Relaxed point defects in MgMoO4 (C2/m)

Each is one defect in a periodic cell, named by the atoms that it adds and removes. Nearby atoms may have rearranged, and its site needn't be the most stable one. Unless it was free, the lattice is the bulk crystal's, which may come from another functional.

One interstitial O atom (Mg16Mo16O65, charge -2), loosely relaxed in r2SCAN:
97
Lattice="-8.2762 0 -6.6548 2.0125 -9.2765 -6.7479 -2.0125 -9.2765 6.7479" pbc="T T T"
O -6.445 -10.693 -11.371
O -6.466 -7.893 -11.42
Mg -4.915 -9.278 -11.034
Mo -7.24 -11.61 -10.037
O -6.039 -6.015 -9.42
O -5.984 -12.56 -9.299
O -5.499 -9.234 -9.093
Mo -5.318 -9.322 -7.343
O -4.533 -10.82 -6.953
O 0.638 -9.231 -7.044
O -4.496 -13.908 -6.891
O -4.565 -4.693 -6.906
O -4.358 -7.988 -6.83
Mg -3.132 -12.252 -6.69
Mg -8.237 -7.611 -6.697
O -6.729 -6.328 -6.692
Mg -3.303 -6.228 -6.669
O -1.791 -7.762 -6.595
Mg -8.169 -1.756 -6.647
O -6.984 -12.506 -6.48
O -1.86 -10.651 -6.541
O -6.933 -15.392 -6.38
O -6.917 -9.306 -6.42
O -6.847 -3.224 -6.382
Mo -0.968 -9.209 -6.133
Mo -6.1 -13.918 -5.983
Mo -6.555 -4.85 -5.709
O -8.08 -5.072 -4.845
O -3.322 -12.48 -4.657
O -3.344 -15.299 -4.643
O -8.438 -10.686 -4.635
O -8.465 -7.839 -4.62
O -3.165 -6.115 -4.639
O -3.258 -3.186 -4.619
O -0.797 -9.182 -4.38
Mg -1.804 -13.881 -4.293
Mg -6.933 -9.248 -4.279
Mg -1.783 -4.639 -4.324
O -5.936 -13.857 -4.237
O -0.227 -5.969 -4.15
O -5.544 -4.952 -4.162
O -5.364 -17.238 -4.057
O -0.248 -12.554 -4.071
O -5.365 -10.579 -4.069
O -5.437 -7.866 -4.051
O -5.389 -1.364 -4.007
Mo 0.983 -6.991 -3.437
Mo -4.203 -6.853 -3.353
Mo -4.141 -16.239 -3.324
Mo -4.166 -11.593 -3.321
Mo -9.203 -6.799 -3.34
Mo -4.126 -2.331 -3.302
O -2.854 -17.202 -2.651
O -8.091 -12.566 -2.605
O -2.908 -10.617 -2.617
O -3.016 -7.918 -2.627
O -2.914 -1.314 -2.578
O -2.447 -13.848 -2.373
Mg -1.408 -9.231 -2.434
O -8 -5.989 -2.364
O -2.39 -4.578 -2.369
O -7.459 -9.35 -2.33
Mg -6.439 -4.678 -2.348
Mg -6.604 -13.93 -2.165
O 0.208 -10.68 -2.078
O 0.142 -7.876 -2.103
O -4.969 -15.364 -2.005
O -5.016 -12.461 -2.002
O -4.946 -3.227 -1.964
O -4.919 -6.065 -1.879
Mo -2.197 -13.888 -0.634
Mo -7.315 -9.268 -0.584
Mo -2.169 -4.648 -0.628
O -1.293 -15.331 -0.264
O -1.396 -9.314 -0.284
O -1.33 -6.129 -0.297
O -1.338 -12.44 -0.2
O -1.281 -3.223 -0.198
Mg 0.014 -16.887 -0.074
O -6.466 -10.675 -0.063
O -6.479 -7.813 -0.141
Mg 0.004 -10.938 -0.025
Mg -5.368 -12.386 0.078
Mg -5.127 -6.318 0.091
O -3.877 -10.771 0.152
O -3.761 -13.902 0.297
O -8.927 -9.275 0.32
O -3.843 -7.894 0.35
O -3.75 -4.627 0.329
Mo -2.988 -9.377 0.657
O -2.762 -9.522 2.396
O -2.26 -12.561 2.64
O -2.321 -5.929 2.72
Mo -1.028 -11.56 3.347
Mg -3.32 -9.27 4.328
O -1.748 -7.822 4.578
O -1.822 -10.69 4.723

One interstitial O atom (Mg16Mo16O65, charge +2, atomic moments summing to 1.7 μB), loosely relaxed in r2SCAN:
97
Lattice="-8.2762 0 -6.6548 2.0125 -9.2765 -6.7479 -2.0125 -9.2765 6.7479" pbc="T T T"
O -6.57 -10.612 -11.381
O -6.49 -7.805 -11.366
Mg -4.91 -9.278 -10.999
O -6.508 -5.825 -9.625
O -6 -12.518 -9.326
O -5.565 -9.363 -9.077
O -5.519 -6.29 -9.04
Mo -5.306 -9.278 -7.339
O -4.511 -13.901 -6.959
O 0.596 -9.273 -7.05
O -4.501 -7.778 -6.982
O -4.47 -4.564 -6.96
O -4.364 -10.658 -6.868
Mg -8.206 -16.815 -6.714
Mg -3.156 -12.305 -6.722
O -1.901 -7.974 -6.671
Mg -3.165 -6.256 -6.725
Mg -8.267 -1.679 -6.67
Mg -8.278 -10.932 -6.643
Mg -8.241 -7.571 -6.595
O -6.919 -6.023 -6.575
O -6.927 -12.429 -6.489
O -6.955 -15.301 -6.387
O -1.751 -10.81 -6.427
O -6.899 -9.281 -6.408
O -6.933 -3.143 -6.441
Mo -0.969 -9.318 -6.18
Mo -6.082 -13.857 -5.999
Mo -6.081 -4.595 -6.041
O -3.333 -15.331 -4.675
O -3.294 -12.514 -4.684
O -3.356 -6.058 -4.697
O -8.486 -10.749 -4.579
O -8.398 -7.846 -4.588
O -3.319 -3.164 -4.634
Mg -1.772 -13.936 -4.32
O -0.742 -9.014 -4.314
O -0.561 -6.162 -4.305
O -5.92 -4.66 -4.301
Mg -1.886 -4.577 -4.323
O -5.867 -13.797 -4.245
Mg -6.931 -9.288 -4.244
O -0.224 -12.582 -4.071
O -5.449 -10.695 -4.132
O -5.444 -17.151 -3.991
O -5.295 -8.026 -4.012
O -5.385 -1.3 -4.014
Mo 0.311 -7.518 -3.768
Mo -4.149 -11.578 -3.41
Mo 0.998 -11.579 -3.365
Mo -4.14 -16.205 -3.329
Mo -9.258 -11.687 -3.257
Mo -4.118 -6.955 -3.324
Mo -4.148 -2.279 -3.296
O -2.939 -10.509 -2.787
O -2.912 -17.208 -2.627
O -2.799 -7.85 -2.604
O -7.994 -12.659 -2.519
O -8.089 -5.94 -2.545
O -2.917 -1.306 -2.54
O -2.351 -13.943 -2.372
O -2.383 -4.679 -2.372
Mg -6.509 -4.639 -2.362
Mg -6.252 -13.69 -2.283
O -7.502 -9.305 -2.3
Mg -1.482 -9.356 -2.243
O 0.113 -10.651 -2.077
O -4.91 -15.251 -1.992
O 0.181 -7.793 -2.042
O -4.99 -6.065 -2.025
O -4.971 -3.217 -2.003
O -4.839 -12.374 -1.945
Mo -2.177 -13.917 -0.627
Mo -7.334 -9.265 -0.556
Mo -2.17 -4.651 -0.626
O -1.353 -15.382 -0.158
O -1.31 -12.475 -0.206
O -1.344 -9.236 -0.224
O -1.307 -6.082 -0.165
O -1.324 -3.194 -0.204
O -6.455 -10.681 -0.081
O -6.51 -7.804 -0.125
Mg -5.164 -6.294 0.025
Mg -5.105 -12.176 0.09
O -3.841 -7.814 0.183
O -3.779 -13.891 0.295
O -3.772 -10.686 0.261
O -3.774 -4.65 0.284
O -8.961 -9.257 0.356
Mo -2.961 -9.217 0.685
O -2.758 -9.17 2.419
O -2.246 -6.001 2.631
O -2.183 -12.735 2.701
Mo -1.006 -6.957 3.371
Mg -3.349 -9.261 4.304
O -1.836 -10.74 4.669
O -1.826 -7.864 4.706

One interstitial O atom (Mg16Mo16O65, charge +4), loosely relaxed in r2SCAN:
97
Lattice="-8.2762 0 -6.6548 2.0125 -9.2765 -6.7479 -2.0125 -9.2765 6.7479" pbc="T T T"
O -6.522 -10.767 -11.46
O -6.403 -7.879 -11.333
Mg -4.834 -9.193 -11.092
Mo -6.766 -11.176 -9.772
O -6.082 -5.956 -9.336
O -5.849 -12.518 -9.242
O -5.644 -9.707 -9.176
Mo -5.35 -9.294 -7.349
O -4.576 -7.786 -7.164
O -4.484 -13.915 -6.952
O 0.644 -9.24 -7.028
O -4.534 -4.643 -6.973
O -4.381 -10.576 -6.778
Mg -3.107 -12.243 -6.691
Mg -3.148 -6.292 -6.728
O -1.944 -7.931 -6.578
O -6.937 -15.385 -6.542
O -6.953 -12.464 -6.546
O -6.993 -6.08 -6.466
O -6.975 -3.186 -6.465
O -1.722 -10.799 -6.428
O -6.896 -9.308 -6.421
Mo -6.113 -13.92 -6.074
Mo -0.962 -9.276 -6.09
Mo -6.121 -4.638 -6.039
O -3.356 -15.359 -4.672
O -3.355 -12.475 -4.67
O -8.542 -7.786 -4.714
O -3.338 -6.084 -4.688
O -3.339 -3.198 -4.695
O -8.415 -10.68 -4.585
O -0.723 -9.155 -4.351
O -5.954 -13.915 -4.332
Mg -2.022 -13.917 -4.342
Mg -6.854 -9.363 -4.345
O -5.88 -4.64 -4.293
Mg -1.841 -4.64 -4.337
O -5.438 -7.926 -4.123
O -0.288 -5.977 -4.088
O -5.427 -1.352 -4.124
O -5.383 -17.235 -3.96
O -0.008 -12.81 -3.973
O -5.379 -10.586 -3.967
Mo -4.169 -6.985 -3.372
Mo 0.974 -6.953 -3.403
Mo -4.166 -2.3 -3.373
Mo -4.133 -16.232 -3.296
Mo -4.137 -11.598 -3.298
Mo -8.781 -7.377 -3.027
O -2.958 -8.002 -2.668
O -2.948 -1.293 -2.668
O -2.87 -17.176 -2.587
O -8.1 -12.604 -2.587
O -2.868 -10.658 -2.585
O -7.863 -6.035 -2.497
Mg -6.509 -13.916 -2.372
O -2.333 -13.93 -2.392
Mg -1.384 -9.281 -2.431
O -7.663 -8.847 -2.429
O -2.463 -4.621 -2.414
Mg -6.324 -4.64 -2.326
O 0.093 -10.819 -2.11
O 0.267 -7.947 -2.064
O -4.952 -15.301 -2.003
O -4.956 -12.53 -2.006
O -4.954 -6.116 -1.987
O -4.96 -3.16 -1.989
Mo -2.221 -4.641 -0.682
Mo -2.215 -13.916 -0.622
Mo -7.361 -9.26 -0.603
O -6.591 -10.769 -0.421
O -1.369 -9.316 -0.28
O -1.356 -6.081 -0.257
O -1.334 -3.224 -0.226
O -1.373 -15.342 -0.128
O -1.391 -12.473 -0.147
Mg -0.048 -7.583 -0.092
Mg -0.045 -1.697 -0.088
Mg -0.082 -16.834 0.035
Mg -5.163 -12.266 0.016
Mg -0.082 -11 0.034
O -6.387 -7.981 -0.032
Mg -5.118 -6.312 0.057
O -3.964 -10.621 0.164
O -3.814 -13.919 0.277
O -8.906 -9.247 0.328
O -3.733 -7.756 0.327
O -3.77 -4.64 0.343
Mo -2.975 -9.282 0.657
O -2.739 -9.414 2.396
O -2.298 -12.58 2.651
O -1.272 -4.634 2.72
O -2.017 -5.736 2.761
Mo -1.041 -11.604 3.344
Mg -3.401 -9.277 4.317
O -1.926 -7.733 4.632
O -1.752 -10.613 4.685

One interstitial O atom (Mg16Mo16O65, charge +1, atomic moments summing to 0.9 μB), loosely relaxed in r2SCAN:
97
Lattice="-8.2762 0 -6.6548 2.0125 -9.2765 -6.7479 -2.0125 -9.2765 6.7479" pbc="T T T"
O -6.417 -10.658 -11.425
O -6.383 -7.857 -11.331
Mg -4.867 -9.273 -11.075
Mo -6.907 -11.381 -9.875
O -6.07 -5.914 -9.341
O -5.685 -9.714 -9.18
O -5.798 -12.395 -9.06
Mo -5.361 -9.374 -7.407
O -4.535 -7.877 -7.217
O 0.633 -9.248 -7.008
O -4.506 -4.627 -6.954
O -4.48 -13.923 -6.948
O -4.401 -10.685 -6.843
Mg -8.253 -16.896 -6.653
Mg -3.089 -12.281 -6.683
Mg -3.173 -6.318 -6.736
Mg -8.254 -7.606 -6.642
O -6.941 -15.356 -6.469
O -6.943 -12.467 -6.464
O -1.917 -7.899 -6.516
O -6.998 -3.212 -6.516
O -1.752 -10.772 -6.437
O -6.878 -9.327 -6.403
O -6.91 -6.099 -6.423
Mo -0.957 -9.276 -6.068
Mo -6.086 -13.915 -6.028
Mo -6.105 -4.616 -6.029
O -3.379 -15.397 -4.69
O -3.356 -6.069 -4.702
O -3.28 -12.536 -4.648
O -8.478 -10.689 -4.623
O -8.425 -7.838 -4.59
O -3.276 -3.229 -4.649
Mg -1.905 -14.049 -4.337
O -5.894 -13.909 -4.284
Mg -6.914 -9.308 -4.255
O -0.702 -9.224 -4.329
Mg -1.785 -4.666 -4.33
O -5.914 -4.545 -4.281
O -5.359 -10.652 -4.056
O -5.336 -7.991 -4.098
O -0.285 -6.045 -4.105
O -5.4 -1.393 -4.058
O -0.187 -12.558 -3.996
O -5.39 -17.28 -3.942
Mo -4.126 -6.986 -3.358
Mo 1.007 -6.953 -3.387
Mo -4.151 -16.248 -3.298
Mo -4.112 -11.613 -3.328
Mo -4.125 -2.329 -3.337
O -2.881 -17.17 -2.565
O -2.868 -10.619 -2.632
O -2.858 -7.932 -2.647
O -8.119 -5.82 -2.631
O -2.918 -1.294 -2.643
O -8.015 -12.526 -2.549
O -2.365 -13.975 -2.385
Mg -1.326 -9.272 -2.395
O -2.389 -4.706 -2.393
Mg -6.495 -13.884 -2.348
O -7.485 -9.328 -2.331
Mg -6.414 -4.66 -2.328
O -4.974 -15.308 -2.003
O -4.93 -12.497 -1.991
O 0.168 -10.753 -2.032
O 0.286 -7.9 -2.025
O -4.978 -6.1 -2.03
O -4.897 -3.227 -1.97
Mo -2.177 -4.661 -0.654
Mo -2.18 -13.963 -0.633
Mo -7.304 -9.309 -0.587
O -1.34 -9.27 -0.256
O -1.369 -3.172 -0.257
O -1.33 -15.4 -0.168
O -1.328 -12.519 -0.197
O -1.275 -6.066 -0.194
O -6.449 -10.739 -0.111
O -6.478 -7.854 -0.144
Mg -0.011 -1.659 -0.075
Mg -0.047 -10.986 0.024
Mg -5.157 -6.338 0.016
Mg -5.116 -12.259 0.054
O -3.787 -10.729 0.24
O -3.817 -7.843 0.165
O -3.776 -13.948 0.286
O -8.917 -9.293 0.318
O -3.76 -4.685 0.305
Mo -2.956 -9.265 0.653
O -1.056 -3.803 2.285
O -2.777 -9.213 2.398
O -2.335 -6.03 2.633
O -2.214 -12.629 2.671
Mo -1.004 -11.598 3.369
Mo -1.021 -6.919 3.351
Mg -3.359 -9.248 4.339
O -1.858 -10.676 4.665
O -1.777 -7.84 4.698

One interstitial O atom (Mg16Mo16O65, charge +3, atomic moments summing to 0.9 μB), loosely relaxed in r2SCAN:
97
Lattice="-8.2762 0 -6.6548 2.0125 -9.2765 -6.7479 -2.0125 -9.2765 6.7479" pbc="T T T"
O -6.499 -10.78 -11.461
O -6.411 -7.892 -11.339
Mg -4.84 -9.209 -11.084
Mo -6.81 -11.232 -9.791
O -6.07 -5.981 -9.337
O -5.848 -12.526 -9.223
O -5.671 -9.723 -9.186
Mo -5.358 -9.32 -7.374
O -4.558 -7.823 -7.182
O 0.638 -9.247 -7.02
O -4.532 -4.64 -6.97
O -4.488 -13.916 -6.942
O -4.403 -10.612 -6.794
Mg -3.105 -12.252 -6.688
Mg -3.155 -6.292 -6.727
O -1.931 -7.912 -6.553
O -6.948 -15.378 -6.525
O -6.954 -12.461 -6.527
O -1.747 -10.782 -6.455
O -6.975 -6.087 -6.477
O -6.972 -3.193 -6.476
O -6.895 -9.31 -6.422
Mo -6.116 -13.918 -6.061
Mo -0.968 -9.278 -6.086
Mo -6.123 -4.641 -6.037
O -3.341 -15.354 -4.664
O -3.34 -12.479 -4.665
O -8.515 -7.776 -4.714
O -3.34 -6.074 -4.692
O -3.341 -3.206 -4.695
O -8.422 -10.664 -4.591
O -5.946 -13.916 -4.319
Mg -1.987 -13.917 -4.328
Mg -6.853 -9.348 -4.338
O -0.728 -9.203 -4.346
O -5.899 -4.641 -4.287
Mg -1.816 -4.639 -4.34
O -5.419 -7.923 -4.121
O -0.286 -6.003 -4.086
O -5.413 -1.354 -4.12
O -5.387 -17.232 -3.967
O 0.02 -12.807 -3.957
O -5.383 -10.596 -3.968
Mo -4.158 -6.976 -3.37
Mo 0.979 -6.965 -3.399
Mo -4.156 -2.306 -3.37
Mo -4.139 -16.228 -3.295
Mo -4.138 -11.604 -3.296
Mo -8.823 -7.325 -3.045
O -2.938 -7.985 -2.67
O -2.934 -1.301 -2.669
O -2.882 -17.175 -2.577
O -8.085 -12.577 -2.591
O -2.879 -10.661 -2.576
O -7.861 -6.03 -2.478
Mg -6.528 -13.916 -2.365
O -2.368 -13.919 -2.385
Mg -1.388 -9.283 -2.425
O -7.684 -8.833 -2.44
O -2.456 -4.633 -2.421
Mg -6.319 -4.64 -2.321
O 0.089 -10.813 -2.095
O 0.258 -7.95 -2.058
O -4.965 -15.304 -2
O -4.966 -12.528 -2.002
O -4.948 -6.109 -1.983
O -4.951 -3.17 -1.985
Mo -2.22 -4.639 -0.688
Mo -2.213 -13.916 -0.625
Mo -7.371 -9.237 -0.627
O -6.573 -10.735 -0.438
O -1.375 -9.308 -0.273
O -1.352 -6.074 -0.258
O -1.35 -3.207 -0.25
O -1.376 -15.35 -0.141
O -1.382 -12.477 -0.145
Mg -0.043 -7.574 -0.09
Mg -0.042 -1.706 -0.088
Mg -0.085 -16.84 0.038
Mg -5.167 -12.263 0.02
Mg -0.085 -10.993 0.037
O -6.412 -7.947 -0.047
Mg -5.117 -6.305 0.061
O -3.948 -10.64 0.191
O -3.812 -13.917 0.279
O -8.907 -9.247 0.326
O -3.758 -7.771 0.298
O -3.77 -4.64 0.338
Mo -2.981 -9.278 0.662
O -2.741 -9.36 2.402
O -1.232 -4.64 2.616
O -2.3 -12.551 2.658
O -1.993 -5.75 2.787
Mo -1.035 -11.591 3.347
Mg -3.401 -9.275 4.323
O -1.755 -10.607 4.691
O -1.925 -7.742 4.651

One interstitial O atom (Mg32Mo32O129), loosely relaxed in r2SCAN:
193
Lattice="-4.0249 0 13.4957 8.2762 9.2765 6.6548 -8.2762 9.2765 -6.6548" pbc="T T T"
Mg -6.936 9.286 -4.271
O -5.393 7.944 -4.06
O -5.379 10.621 -4.034
Mo -4.133 11.592 -3.312
O -7.524 9.283 -2.333
O -4.983 6.048 -2.028
O -4.948 12.511 -1.992
Mo -2.183 4.646 -0.631
Mo -7.322 9.284 -0.588
Mo -2.131 14.074 -0.517
O -1.366 9.256 -0.26
O -1.599 15.712 -0.342
O -1.317 3.212 -0.189
O -1.331 6.09 -0.192
O -6.468 7.84 -0.149
O -6.47 10.729 -0.148
O -1.38 12.286 -0.057
Mg -5.156 6.299 0.027
Mg -5.14 12.251 0.043
O -3.827 7.827 0.219
O -3.835 10.705 0.216
O -3.786 4.648 0.287
O -8.921 9.283 0.333
O -3.756 13.964 0.302
Mo -2.97 9.269 0.659
O -0.793 13.457 0.689
O -0.18 1.43 2.039
O -0.192 7.854 2.042
O -0.192 17.142 2.02
O -5.333 6.064 2.08
O -0.18 10.687 2.054
O -5.332 12.509 2.084
O 2.274 13.89 2.288
Mg -3.807 4.642 2.431
O 2.379 4.644 2.37
O -2.781 9.265 2.405
Mg 1.337 9.271 2.398
Mg -8.942 9.286 2.476
Mg -3.806 13.912 2.471
O 2.86 7.91 2.596
O 2.902 10.593 2.61
O -2.248 3.31 2.658
O -2.251 5.974 2.658
O -7.395 7.946 2.7
O -7.392 10.624 2.704
O -2.366 12.489 2.707
O -2.232 15.231 2.651
Mo 4.132 6.974 3.324
Mo 4.126 11.602 3.318
Mo -1.004 2.329 3.369
Mo -6.156 6.96 3.413
Mo -1.007 6.952 3.373
Mo -6.15 11.605 3.418
Mo -1.043 11.584 3.369
Mo -1.006 16.243 3.357
O 0.242 3.306 4.084
O 0.242 5.977 4.087
O -4.913 7.939 4.129
O -4.907 10.619 4.126
O 0.157 12.621 4.077
O 0.25 15.296 4.084
Mg 1.797 4.646 4.311
O 0.76 9.261 4.336
Mg 1.756 13.914 4.268
O -4.394 4.645 4.374
O -9.522 9.292 4.421
Mg -3.359 9.273 4.351
O -4.407 13.924 4.396
O 3.283 12.509 4.631
O -1.827 1.429 4.7
O -6.982 6.062 4.745
O 3.355 6.057 4.67
O -1.835 7.851 4.7
O -1.805 10.657 4.718
O -1.841 17.142 4.683
O -6.972 12.498 4.754
Mo -4.199 4.643 6.119
Mo 0.948 9.273 6.079
Mo -4.187 13.914 6.138
Mo -9.335 9.287 6.166
O 6.894 9.327 6.387
O 1.75 13.919 6.43
O 1.776 4.649 6.452
O 1.776 7.817 6.52
O -3.389 9.269 6.494
O 1.818 10.711 6.518
O -3.336 3.203 6.556
O -3.344 6.086 6.559
O -8.499 7.834 6.606
O -8.474 10.723 6.619
O -3.329 12.467 6.559
O -3.336 15.361 6.571
Mg -2.012 1.671 6.742
Mg 3.127 6.33 6.713
Mg -2.016 7.614 6.745
Mg -2.011 10.93 6.75
Mg 3.111 12.275 6.686
Mg -2.017 16.9 6.733
Mg -7.182 6.299 6.79
Mg -7.151 12.257 6.809
O -0.682 3.199 6.932
O -0.693 6.08 6.932
O 4.384 7.928 6.878
O 4.475 10.802 6.893
O -0.693 12.469 6.933
O -0.701 15.363 6.918
O -5.803 4.642 7.037
O -5.853 7.831 6.974
O -0.649 9.271 7.003
O -5.837 10.72 6.979
O -10.939 9.289 7.083
O -5.782 13.911 7.067
Mo 5.296 9.334 7.315
Mo 0.171 4.643 7.371
Mo -4.99 9.269 7.412
Mo 0.155 13.92 7.359
O 2.933 12.509 8.74
O -2.191 1.428 8.785
O -7.356 6.051 8.833
O 2.962 6.063 8.754
O -2.196 7.852 8.789
O -2.192 10.675 8.789
O -2.195 17.15 8.776
O -7.325 12.505 8.87
O 0.367 4.648 9.117
Mg -0.665 9.267 9.142
O 5.497 9.312 9.059
O 0.36 13.928 9.104
Mg -5.82 4.639 9.179
O -4.789 9.264 9.156
Mg -5.784 13.902 9.229
O -4.26 3.31 9.399
O -4.266 5.976 9.403
O 0.886 7.935 9.369
O 0.876 10.617 9.362
O -4.243 12.566 9.386
O -4.26 15.264 9.41
Mo -3.014 2.331 10.113
Mo -3.02 6.952 10.118
Mo 2.131 6.959 10.085
Mo -3.011 11.585 10.114
Mo 2.115 11.607 10.071
Mo -3.014 16.252 10.11
Mo -8.177 6.96 10.152
O -1.77 3.308 10.829
O -1.777 5.973 10.834
O 3.369 7.949 10.795
O 3.362 10.631 10.784
O -1.768 12.576 10.814
O -1.767 15.274 10.819
O -6.931 7.936 10.87
O -6.923 10.604 10.901
Mg 4.916 9.296 11
Mg -0.232 13.926 11.045
O -6.407 4.642 11.12
Mg -0.219 4.644 11.061
O -1.247 9.25 11.084
Mg -5.372 9.262 11.095
O -6.206 13.828 11.242
O -3.836 1.435 11.445
O 1.311 6.057 11.415
O -3.844 7.851 11.447
O -3.841 10.677 11.437
O 1.288 12.507 11.402
O -3.83 17.172 11.427
Mo -1.041 9.244 12.828
O 4.894 9.289 13.142
O -0.241 4.639 13.21
O -0.294 13.938 13.193
O -0.189 7.8 13.268
O -0.176 10.679 13.262
Mg 1.095 12.261 13.443
Mg -4.03 1.677 13.489
Mg 1.142 6.288 13.47
Mg -4.025 7.601 13.493
Mg -3.967 10.847 13.491
Mg -4.038 16.936 13.466
O 2.443 7.843 13.642
O 2.443 10.738 13.627
O -2.585 12.318 13.569
O -2.843 15.272 13.552
O -2.694 3.189 13.683
O -2.706 6.074 13.675
O -2.645 9.237 13.75
Mo -1.935 13.86 14.039
Mo -1.846 4.637 14.121
Mo 3.296 9.293 14.066
O 0.964 6.045 15.534
O 0.916 12.508 15.483
O 3.496 9.303 15.81
O 1.334 7.986 17.508
O 1.358 10.648 17.539
Mg 2.905 9.304 17.751

One interstitial O atom (Mg32Mo32O129, charge -1, atomic moments summing to 0.9 μB), relaxed in r2SCAN:
193
Lattice="-4.0249 0 13.4957 8.2762 9.2765 6.6548 -8.2762 9.2765 -6.6548" pbc="T T T"
Mg -6.903 9.204 -4.252
O -5.356 7.82 -4.105
O -5.362 10.555 -4.014
Mo -4.133 11.564 -3.312
O -7.491 9.252 -2.31
O -5.009 6.039 -1.975
O -4.955 12.482 -1.993
Mo -2.178 4.638 -0.63
Mo -7.312 9.28 -0.563
Mo -2.158 13.914 -0.599
O -1.314 3.196 -0.202
O -1.315 6.08 -0.198
O -1.363 9.266 -0.238
O -1.304 12.472 -0.161
O -1.302 15.356 -0.16
O -6.46 7.848 -0.093
O -6.463 10.731 -0.132
Mg 0.01 1.652 0.017
Mg -5.163 6.287 0.04
Mg 0.01 7.623 0.018
Mg -5.13 12.251 0.058
O -3.82 10.715 0.247
O -3.765 4.638 0.306
O -3.822 7.822 0.255
O -3.763 13.914 0.317
O -8.915 9.281 0.351
Mo -2.964 9.266 0.68
O -0.16 1.395 2.06
O -5.324 6.052 2.095
O -0.161 7.881 2.06
O -0.143 10.752 2.076
O -5.324 12.496 2.101
O -0.14 17.074 2.077
O 1.108 13.926 2.279
Mg -3.788 4.638 2.434
O 2.381 4.638 2.381
O -2.756 9.262 2.423
Mg 1.373 9.347 2.403
Mg -8.943 9.263 2.492
O 2.916 10.73 2.545
Mg -3.788 13.915 2.462
O 2.914 7.997 2.641
O -2.221 3.299 2.651
O -2.224 5.978 2.652
O -7.397 7.931 2.722
O -7.392 10.615 2.715
O -2.254 12.584 2.724
O -2.255 15.247 2.724
Mo 4.143 6.989 3.343
Mo -0.984 2.316 3.374
Mo -6.154 6.941 3.429
Mo -0.985 6.96 3.375
Mo -6.147 11.592 3.429
Mo -1.011 11.594 3.429
Mo -1.011 16.234 3.43
O 0.262 3.298 4.085
O 0.259 5.977 4.086
O -4.903 7.922 4.133
O -4.909 10.601 4.133
Mg 1.726 13.912 4.245
Mg 1.804 4.638 4.319
O 0.785 9.299 4.345
O 0.151 12.525 4.304
O 0.148 15.3 4.309
O -4.359 4.638 4.365
O -9.536 9.296 4.428
Mg -3.359 9.252 4.361
O -4.415 13.913 4.39
O -1.809 1.43 4.71
O 3.321 6.07 4.662
O -1.809 7.846 4.71
O -1.862 10.648 4.712
O 3.263 12.506 4.687
O -1.861 17.181 4.712
O -6.97 6.049 4.762
O -6.962 12.491 4.766
Mo -4.153 4.639 6.111
Mo 0.964 9.272 6.093
Mo -4.2 13.914 6.131
Mo -9.326 9.285 6.174
O 6.913 9.287 6.417
O 1.783 4.638 6.457
O 1.814 7.822 6.524
O -3.381 9.253 6.503
O 1.734 13.915 6.496
O -3.303 3.193 6.558
O -3.303 6.085 6.557
O -8.443 7.862 6.598
O -8.488 10.738 6.62
O 1.814 10.704 6.564
O -3.343 12.468 6.552
O -3.342 15.361 6.551
Mg 3.147 6.301 6.713
Mg 3.113 12.262 6.696
Mg -2.001 1.662 6.757
Mg -7.19 6.253 6.815
Mg -2 7.615 6.757
Mg -2.02 10.931 6.751
Mg -7.149 12.244 6.811
Mg -2.021 16.899 6.752
O -0.669 3.196 6.94
O -0.669 6.08 6.94
O -5.829 7.82 6.922
O 4.459 7.834 6.904
O 4.454 10.728 6.912
O -5.737 4.64 7.021
O -0.64 9.271 7.006
O -5.839 10.702 6.988
O -0.714 12.464 7.021
O -0.715 15.366 7.023
O -10.922 9.265 7.106
O -5.795 13.914 7.065
Mo 5.313 9.285 7.335
Mo 0.184 4.638 7.383
Mo -4.989 9.246 7.413
Mo 0.148 13.915 7.431
O 2.953 12.501 8.75
O -2.164 1.425 8.802
O -7.113 6.131 8.841
O 2.952 6.056 8.756
O -2.165 7.851 8.802
O -2.232 10.659 8.786
O -2.233 17.171 8.786
O -7.348 12.482 8.858
O 0.374 4.639 9.129
Mg -0.666 9.289 9.147
O 5.523 9.29 9.078
Mg -5.745 4.636 9.175
O -4.817 9.203 9.164
Mg -5.821 13.915 9.206
O 0.375 13.915 9.173
O -4.179 3.325 9.424
O -4.185 5.955 9.424
O 0.886 7.939 9.37
O 0.877 10.623 9.377
O -4.289 12.565 9.402
O -4.291 15.266 9.403
Mo -2.974 2.315 10.146
Mo -8.154 6.846 10.149
Mo -2.976 6.961 10.145
Mo 2.13 6.96 10.084
Mo -3.042 11.58 10.111
Mo 2.122 11.611 10.084
Mo -3.044 16.25 10.112
O 3.37 7.95 10.788
O 3.373 10.629 10.786
O -1.784 12.558 10.788
O -1.786 15.27 10.788
O -1.728 3.286 10.869
O -1.731 5.988 10.868
O -7.005 7.9 10.927
O -6.907 10.597 10.9
Mg 4.918 9.3 11.015
O -6.43 4.642 11.119
Mg -0.2 4.639 11.076
Mg -5.392 9.222 11.109
O -1.261 9.255 11.083
Mg -0.265 13.915 11.141
O -6.39 13.915 11.153
O 1.314 6.062 11.421
O -3.857 10.671 11.439
O 1.307 12.504 11.417
O -3.858 17.159 11.439
O -3.839 1.435 11.468
O -3.838 7.842 11.469
Mo -1.051 9.268 12.828
O -0.241 4.638 13.216
O 4.896 9.299 13.158
O -0.17 10.693 13.249
O -0.211 7.816 13.275
O -0.254 13.914 13.263
Mg 1.128 6.309 13.467
Mg -3.987 10.961 13.5
Mg 1.087 12.298 13.47
O -2.624 12.448 13.506
O -2.617 15.377 13.508
Mg -3.982 16.865 13.5
O 2.44 7.848 13.643
O 2.446 10.729 13.57
O -2.701 3.193 13.703
O -2.702 6.081 13.702
O -2.647 9.287 13.76
Mo -1.843 4.638 14.133
Mo 3.287 9.305 14.067
Mo -1.968 13.909 14.202
O 0.928 6.071 15.513
O 1.178 12.414 15.492
O 3.458 9.352 15.818
O -0.842 13.865 15.845
Mo 0.111 11.715 16.795
O 1.368 7.957 17.555
O 1.263 10.661 17.575
Mg 2.878 9.337 17.763
